Relaxed crystal structures

V5O9 (P-1), relaxed in r2SCANh:
{"group": "P-1", "cell": {"a": 5.487, "b": 6.922, "c": 8.39, "alpha": 70.78, "beta": 74.81, "gamma": 72.02}, "sites": [["V", "1a", 0, 0, 0], ["V", "1c", 0, 0.5, 0], ["V", "2i", 0.263, 0.1842, 0.5767], ["V", "2i", 0.2782, 0.6776, 0.5852], ["V", "2i", 0.3653, 0.6619, 0.1931], ["V", "2i", 0.3612, 0.1412, 0.2142], ["O", "2i", 0.0307, 0.6898, 0.7554], ["O", "2i", 0.0614, 0.7012, 0.422], ["O", "2i", 0.0962, 0.6898, 0.0816], ["O", "2i", 0.2567, 0.9566, 0.1426], ["O", "2i", 0.2813, 0.998, 0.7947], ["O", "2i", 0.3124, 0.9632, 0.4661], ["O", "2i", 0.3718, 0.3457, 0.9787], ["O", "2i", 0.409, 0.35, 0.3272], ["O", "2i", 0.4185, 0.3685, 0.6329]]}
